Relaxed surfaces of HgTe (Fm-3m)

Miller indices refer to the conventional cell with roughly a = 6.2 Å. A slab's termination, or an adsorbate's site, needn't be the most stable one. Unless it was free, the lattice is the bulk crystal's, which may come from another functional.

A (311) slab (18 Hg and 18 Te atoms), relaxed in r2SCAN+rVV10 with the first 18 atoms held:
36
Lattice="7.4033 0 0 2.4678 8.1846 0 0 0 30.6631" pbc="T T F"
Te 3.702 3.348 11.686
Te 4.936 7.441 11.686
Hg 4.936 0.744 12.598
Hg 6.169 4.836 12.598
Te 7.403 2.232 13.509
Te 8.637 6.325 13.509
Hg 2.468 3.72 14.42
Hg 3.702 7.813 14.42
Te 3.702 1.116 15.332
Te 4.936 5.208 15.332
Hg 6.169 2.604 16.243
Hg 7.403 6.697 16.243
Te 0 0 17.154
Te 1.234 4.092 17.154
Hg 2.468 1.488 18.065
Hg 3.702 5.58 18.065
Te 4.936 2.976 18.977
Te 6.169 7.069 18.977
Te 5.106 5.265 6.645
Te 2.871 1.694 7.782
Hg 3.084 6.481 7.802
Hg 6.365 7.299 7.968
Hg 5.035 2.959 8.826
Te 8.769 7.833 9.314
Te 7.37 3.9 9.876
Hg 1.459 1.612 10.469
Hg 2.473 5.756 10.941
Hg 7.398 4.661 19.722
Hg 5.944 0.62 20.194
Te 2.501 6.517 20.787
Te 1.102 2.583 21.349
Hg 4.836 7.458 21.837
Hg 3.506 3.117 22.695
Te 4.532 0.538 22.881
Hg 6.787 3.936 22.861
Te 4.765 5.152 24.018

A (311) slab (9 Hg and 9 Te atoms), relaxed in r2SCAN+rVV10 with the first 8 atoms held:
18
Lattice="4.2743 0 0 -2.1371 7.0881 0 0 0 29.7518" pbc="T T F"
Hg 0 3.866 11.686
Te 2.137 5.799 12.598
Hg 2.137 0.644 13.509
Te 0 2.577 14.42
Hg 2.137 4.511 15.332
Te 0 6.444 16.243
Hg 0 1.289 17.154
Te 2.137 3.222 18.065
Te 0.331 1.814 6.817
Hg 2.279 3.338 7.907
Te -0.369 5.277 8.981
Hg 0.03 0.359 9.283
Te 2.413 1.835 10.808
Hg 0.021 5.163 18.846
Te 0.329 0.054 20.168
Hg 2.467 1.957 20.743
Hg 1.244 5.009 21.576
Te -0.836 3.623 22.765

A (331) slab (22 Hg and 22 Te atoms), relaxed in r2SCAN+rVV10 with the first 18 atoms held:
44
Lattice="8.5486 0 0 2.1371 9.3156 0 0 0 29.5144" pbc="T T F"
Hg 4.274 0.981 11.984
Hg 8.549 0.981 11.984
Te 2.137 7.354 12.677
Te 6.411 7.354 12.677
Hg 2.137 4.413 13.37
Hg 6.411 4.413 13.37
Te 2.137 1.471 14.064
Te 6.411 1.471 14.064
Hg 4.274 7.845 14.757
Hg 8.549 7.845 14.757
Te 4.274 4.903 15.451
Te 8.549 4.903 15.451
Hg 4.274 1.961 16.144
Hg 8.549 1.961 16.144
Te 2.137 8.335 16.837
Te 6.411 8.335 16.837
Hg 2.137 5.393 17.531
Hg 6.411 5.393 17.531
Te 4.826 2.704 7.065
Te 9.717 6.115 7.416
Hg 3.939 0.323 8.303
Te 5.52 6.868 8.314
Hg 2.446 8.285 8.378
Hg 2.888 4.265 8.464
Hg 6.404 3.234 9.218
Te 1.398 1.223 9.379
Hg 8.054 6.616 9.826
Te 6.26 0.141 10.095
Hg 4.204 6.907 10.794
Te 3.815 3.801 11.118
Te 8.171 4.108 11.089
Te 2.515 2.266 18.425
Te 6.871 2.573 18.397
Hg 8.619 8.783 18.721
Te 4.426 6.233 19.42
Hg 4.769 9.073 19.688
Te 9.288 5.151 20.135
Hg 4.281 3.14 20.297
Hg 7.798 2.109 21.05
Hg 1.828 7.404 21.136
Hg 6.746 6.051 21.212
Te 7.303 8.822 21.201
Te 0.969 0.259 22.098
Te 5.86 3.67 22.449

A (211) slab (26 Hg and 26 Te atoms), relaxed in r2SCAN+rVV10 with the first 24 atoms held:
52
Lattice="8.5486 0 0 4.2743 10.4698 0 0 0 30.3005" pbc="T T F"
Hg 4.274 3.49 12.066
Hg 8.549 3.49 12.066
Te 4.274 8.725 12.066
Te 8.549 8.725 12.066
Te 2.137 1.745 13.299
Te 6.411 1.745 13.299
Hg 6.411 6.98 13.299
Hg 10.686 6.98 13.299
Hg 0 0 14.533
Hg 4.274 0 14.533
Te 4.274 5.235 14.533
Te 8.549 5.235 14.533
Hg 2.137 3.49 15.767
Hg 6.411 3.49 15.767
Te 6.411 8.725 15.767
Te 10.686 8.725 15.767
Te 4.274 1.745 17.001
Te 8.549 1.745 17.001
Hg 4.274 6.98 17.001
Hg 8.549 6.98 17.001
Hg 2.137 0 18.235
Hg 6.411 0 18.235
Te 2.137 5.235 18.235
Te 6.411 5.235 18.235
Te 8.859 4.931 6.847
Te 5.915 7.566 7.517
Hg 4.027 9.445 8.008
Hg 2.233 3.581 8.248
Hg 6.768 3.779 8.157
Te 9.845 9.484 8.4
Te 4.591 2.42 9.034
Hg 8.827 6.972 9.023
Te 9.104 1.386 9.392
Hg 4.466 6.619 9.584
Te 7.056 5.42 10.745
Te 2.417 5.357 10.814
Hg 6.458 0.046 10.945
Hg 6.589 10.352 10.91
Hg 8.694 3.738 19.661
Te 9.531 8.419 19.751
Te 4.921 8.647 19.841
Hg 4.229 5.238 20.12
Te 6.66 1.974 20.503
Hg 7.026 7.142 20.759
Te 2.204 1.16 21.466
Hg 12.318 10.369 21.831
Hg 8.793 10.187 21.871
Te 8.381 5.314 22.258
Hg 3.24 3.333 22.527
Hg 10.453 7.013 22.804
Te 4.443 5.671 22.89
Te 10.642 9.549 23.886

A (221) slab (30 Hg and 30 Te atoms), relaxed in r2SCAN+rVV10 with the first 24 atoms held:
60
Lattice="8.5486 0 0 0 12.8229 0 0 0 29.3719" pbc="T T F"
Hg 2.137 4.987 12.167
Hg 6.411 4.987 12.167
Te 0 11.398 12.167
Te 4.274 11.398 12.167
Te 2.137 2.137 13.175
Te 6.411 2.137 13.175
Hg 0 8.549 13.175
Hg 4.274 8.549 13.175
Te 0 5.699 14.182
Te 4.274 5.699 14.182
Hg 2.137 12.11 14.182
Hg 6.411 12.11 14.182
Hg 0 2.85 15.19
Hg 4.274 2.85 15.19
Te 2.137 9.261 15.19
Te 6.411 9.261 15.19
Te 0 0 16.197
Te 4.274 0 16.197
Hg 2.137 6.411 16.197
Hg 6.411 6.411 16.197
Te 2.137 3.562 17.205
Te 6.411 3.562 17.205
Hg 0 9.973 17.205
Hg 4.274 9.973 17.205
Te 1.283 6.198 6.986
Te 6.195 0.601 7.952
Te 2.821 1.17 8.118
Te 8.138 10.114 8.147
Te 3.817 10.158 8.145
Hg 0.278 0.277 8.212
Hg 2.052 3.84 8.214
Hg 3.474 7.467 8.418
Hg 6.032 3.147 8.751
Hg 8.431 7.279 9.082
Te 4.344 5.045 9.709
Hg 1.765 10.483 10.045
Hg 6.051 10.595 9.965
Te 8.502 3.814 10.248
Hg 3.314 0.941 10.861
Hg 8.412 1.213 11.241
Te 6.64 7.713 11.153
Te 2.188 7.736 11.306
Hg 2.063 0.918 18.135
Te 4.454 7.242 18.06
Te 0.365 7.226 18.279
Hg 5.582 1.064 18.475
Te 2.163 11.166 19.182
Hg 4.751 4.432 19.348
Hg 0.343 4.392 19.428
Te 6.608 10.165 19.475
Hg 2.221 7.787 20.218
Hg 6.189 7.597 20.648
Hg 8.296 11.958 20.667
Te 2.695 4.765 21.134
Te 5.139 0.889 21.245
Hg 4.244 11.108 21.239
Hg 2.611 1.847 21.316
Te 6.913 5.043 21.311
Te 0.01 1.539 21.795
Te 3.813 8.612 22.261
